Relaxed surfaces of GeHg2O4 (Fddd)

Miller indices refer to the conventional cell with roughly a = 6.6 Å, b = 11.5 Å, c = 10.6 Å. A slab's termination, or an adsorbate's site, needn't be the most stable one. Unless it was free, the lattice is the bulk crystal's, which may come from another functional.

A (001) slab (4 Ge, 8 Hg and 16 O atoms), relaxed in r2SCAN+rVV10:
28
Lattice="6.652 0 0 -3.3393 5.7531 0 0 0 24.2472" pbc="T T F"
O 2.776 3.996 7.023
O -1.133 4.633 7.023
Hg 0.822 4.315 7.297
Ge -2.504 4.315 8.042
Hg -0.835 1.438 9.009
O 4.482 2.975 9.18
O -2.839 5.655 9.18
O 1.142 2.973 9.706
O 0.501 5.657 9.706
Hg 2.491 1.438 9.995
Ge 0.822 4.315 10.793
Hg -2.504 4.315 11.551
O -0.504 3.968 11.897
O 2.147 4.662 11.897
O 1.166 1.091 12.35
O 3.817 1.785 12.35
Hg -0.835 1.438 12.697
Ge 2.491 1.438 13.454
Hg 0.822 4.315 14.253
O 2.812 0.096 14.541
O 2.171 2.78 14.541
O 6.152 0.098 15.067
O -1.169 2.778 15.067
Hg -2.504 4.315 15.238
Ge -0.835 1.438 16.205
Hg 2.491 1.438 16.95
O 4.445 1.12 17.225
O 0.537 1.757 17.225

A (001) slab (6 Ge, 12 Hg and 24 O atoms), relaxed in r2SCAN+rVV10 with the first 20 atoms held:
42
Lattice="6.652 0 0 -3.3393 5.7531 0 0 0 29.489" pbc="T T F"
Hg -2.504 4.315 11.611
O -0.488 3.968 11.935
O 2.131 4.662 11.935
O 1.182 1.091 12.312
O 3.801 1.785 12.312
Hg -0.835 1.438 12.636
Ge 2.491 1.438 13.434
Hg 0.822 4.315 14.232
O 2.849 0.132 14.556
O 2.134 2.745 14.556
O 6.175 0.132 14.933
O -1.192 2.745 14.933
Hg -2.504 4.315 15.257
Ge -0.835 1.438 16.055
Hg 2.491 1.438 16.853
O 4.508 1.091 17.177
O 0.475 1.785 17.177
O 2.838 3.968 17.554
O -1.195 4.662 17.554
Hg 0.822 4.315 17.878
O 2.777 3.994 7.054
O -1.134 4.636 7.054
Hg 0.822 4.315 7.321
Ge -2.504 4.315 8.074
Hg -0.835 1.438 9.039
O 4.487 2.978 9.215
O -2.844 5.652 9.215
O 1.141 2.978 9.721
O 0.502 5.652 9.721
Hg 2.491 1.438 10.003
Ge 0.822 4.315 10.809
Ge -2.504 4.315 18.68
Hg -0.835 1.438 19.486
O 4.467 2.978 19.768
O -2.824 5.652 19.768
O 1.161 2.978 20.274
O 0.482 5.652 20.274
Hg 2.491 1.438 20.45
Ge 0.822 4.315 21.415
Hg -2.504 4.315 22.168
O -0.549 3.994 22.435
O 2.192 4.636 22.435
